Relaxed structures: P4/mmm CoPt(100) on F-43m SiC(110)

4 cells of CoPt(100) on 3 of SiC(110), with [010] along [1-1-2]; the film is strained by +1.5% and −0.3% in the plane and −0.7% along its normal. The learned potential PET-MAD placed the film on the substrate, for up to three pairs of terminations. DFT then relaxed up to 6 Å on each side of the interface, with the rest of the substrate held and the rest of the film rigid, and the same atoms of each slab alone.

The interface (36 C, 20 Co, 20 Pt and 36 Si atoms), relaxed in r2SCAN+rVV10:
112
Lattice="3.0762 4.3503 0 -6.1523 4.3503 0 0 0 44.8" pbc="T T F"
C -0.002 1.129 7.179
C -3.079 5.479 7.179
C -0.002 5.479 7.179
Si -1.542 1.952 7.416
Si -4.618 6.303 7.416
Si -1.542 6.303 7.416
Si -0.001 0.003 8.648
Si -3.077 4.353 8.648
Si -0.001 4.353 8.648
C -4.616 3.291 8.686
C -1.54 3.291 8.686
C 1.536 3.291 8.686
C -0.002 1.084 10.23
C -3.078 5.435 10.23
C -0.002 5.435 10.23
Si -1.539 2.173 10.256
Si 1.537 2.173 10.256
Si -1.539 6.523 10.256
Si -0.001 0.002 11.771
C -4.616 3.267 11.775
C -1.54 3.267 11.775
C 1.536 3.267 11.775
Si -3.077 4.353 11.771
Si -0.001 4.353 11.771
C 0 1.088 13.309
Si -1.538 2.175 13.309
Si 1.538 2.175 13.309
C -3.076 5.438 13.309
C 0 5.438 13.309
Si -1.538 6.525 13.309
Si 0 0 14.847
C -4.614 3.263 14.847
C -1.538 3.263 14.847
C 1.538 3.263 14.847
Si -3.076 4.35 14.847
Si 0 4.35 14.847
C 0 1.088 16.386
Si -1.538 2.175 16.386
Si 1.538 2.175 16.386
C -3.076 5.438 16.386
C 0 5.438 16.386
Si -1.538 6.525 16.386
Si 0 0 17.924
C -4.614 3.263 17.924
C -1.538 3.263 17.924
C 1.538 3.263 17.924
Si -3.076 4.35 17.924
Si 0 4.35 17.924
C -0.007 1.089 19.452
Si -1.544 2.181 19.471
Si 1.532 2.171 19.452
C -3.084 5.434 19.475
C -0.006 5.444 19.464
Si -1.547 6.528 19.478
C -1.549 3.274 21.018
C 1.522 3.259 20.979
Si -3.088 4.344 21.03
Si 3.055 4.343 20.974
Si -0.01 4.359 20.998
C -1.555 7.607 21.033
C -0.044 1.128 22.485
Si -4.623 6.486 22.5
Si -1.559 2.219 22.586
C -3.091 5.425 22.579
C -0.011 5.464 22.55
Si -1.574 6.526 22.618
Si 2.99 4.281 23.869
C 1.542 3.204 23.976
Si 0.069 4.272 23.985
C -4.672 3.312 24.096
C -1.59 3.301 24.155
Si -3.15 4.365 24.193
Co -3.89 6.539 25.603
Co -2.293 2.05 25.655
Co -5.303 4.337 25.803
Co -0.878 4.251 25.911
Pt -0.004 2.092 26.927
Pt 1.503 4.305 26.924
Pt -3.098 4.37 26.92
Pt -1.5 6.493 26.9
Co -2.336 2.135 28.297
Co -5.428 4.272 28.301
Co -3.88 6.476 28.27
Co -0.785 4.29 28.358
Pt -0.043 2.098 29.594
Pt -3.134 4.277 29.589
Pt 1.497 4.271 29.596
Pt -1.59 6.452 29.578
Co -2.362 2.09 30.915
Co -5.438 4.265 30.915
Co -0.823 4.265 30.915
Co -3.9 6.44 30.915
Pt -0.054 2.09 32.242
Pt -3.131 4.265 32.242
Pt 1.484 4.265 32.242
Pt -1.592 6.44 32.242
Co -2.362 2.09 33.569
Co -5.438 4.265 33.569
Co -0.823 4.265 33.569
Co -3.9 6.44 33.569
Pt -0.054 2.09 34.896
Pt -3.131 4.265 34.896
Pt 1.484 4.265 34.896
Pt -1.592 6.44 34.896
Co -2.362 2.09 36.223
Co -5.438 4.265 36.223
Co -0.823 4.265 36.223
Co -3.9 6.44 36.223
Pt -0.054 2.09 37.55
Pt -3.131 4.265 37.55
Pt 1.484 4.265 37.55
Pt -1.592 6.44 37.55

The strained slab of P4/mmm CoPt(100) alone (20 Co and 20 Pt atoms), relaxed in r2SCAN+rVV10:
40
Lattice="3.0762 4.3503 0 -6.1523 4.3503 0 0 0 25.6" pbc="T T F"
Co -2.366 2.129 7.087
Co -5.442 4.304 7.087
Co -0.828 4.304 7.087
Co -3.904 6.479 7.087
Pt -0.057 2.131 8.105
Pt -3.133 4.306 8.105
Pt 1.481 4.306 8.105
Pt -1.595 6.481 8.105
Co -2.369 2.125 9.542
Co -5.445 4.301 9.542
Co -0.83 4.3 9.542
Co -3.907 6.476 9.542
Pt -0.056 2.133 10.822
Pt -3.132 4.308 10.822
Pt 1.482 4.308 10.822
Pt -1.594 6.483 10.822
Co -2.37 2.124 12.136
Co -5.446 4.299 12.136
Co -0.832 4.299 12.136
Co -3.908 6.474 12.136
Pt -0.062 2.124 13.463
Pt -3.139 4.299 13.463
Pt 1.476 4.299 13.463
Pt -1.601 6.474 13.463
Co -2.37 2.124 14.79
Co -5.446 4.299 14.79
Co -0.832 4.299 14.79
Co -3.908 6.474 14.79
Pt -0.062 2.124 16.117
Pt -3.139 4.299 16.117
Pt 1.476 4.299 16.117
Pt -1.601 6.474 16.117
Co -2.37 2.124 17.444
Co -5.446 4.299 17.444
Co -0.832 4.299 17.444
Co -3.908 6.474 17.444
Pt -0.062 2.124 18.771
Pt -3.139 4.299 18.771
Pt 1.476 4.299 18.771
Pt -1.601 6.474 18.771

The strained slab of P4/mmm CoPt(100) alone (20 Co and 20 Pt atoms), relaxed in r2SCAN+rVV10:
40
Lattice="3.0762 4.3503 0 -6.1523 4.3503 0 0 0 25.6" pbc="T T F"
Pt 0.715 1.783 6.878
Pt -2.361 3.958 6.878
Pt 2.253 3.958 6.878
Pt -0.823 6.133 6.878
Co -1.592 1.783 8.162
Co -4.668 3.958 8.162
Co -0.054 3.958 8.162
Co -3.13 6.133 8.162
Pt 0.715 1.783 9.508
Pt -2.361 3.958 9.508
Pt 2.253 3.958 9.508
Pt -0.823 6.133 9.508
Co -1.593 1.781 10.853
Co -4.669 3.957 10.853
Co -0.055 3.957 10.852
Co -3.131 6.132 10.852
Pt 0.715 1.782 12.136
Pt -2.361 3.958 12.136
Pt 2.253 3.958 12.136
Pt -0.823 6.133 12.136
Co -1.592 1.782 13.463
Co -4.668 3.958 13.463
Co -0.054 3.958 13.463
Co -3.13 6.133 13.463
Pt 0.715 1.782 14.79
Pt -2.361 3.958 14.79
Pt 2.253 3.958 14.79
Pt -0.823 6.133 14.79
Co -1.592 1.782 16.117
Co -4.668 3.958 16.117
Co -0.054 3.958 16.117
Co -3.13 6.133 16.117
Pt 0.715 1.782 17.444
Pt -2.361 3.958 17.444
Pt 2.253 3.958 17.444
Pt -0.823 6.133 17.444
Co -1.592 1.782 18.771
Co -4.668 3.958 18.771
Co -0.054 3.958 18.771
Co -3.13 6.133 18.771
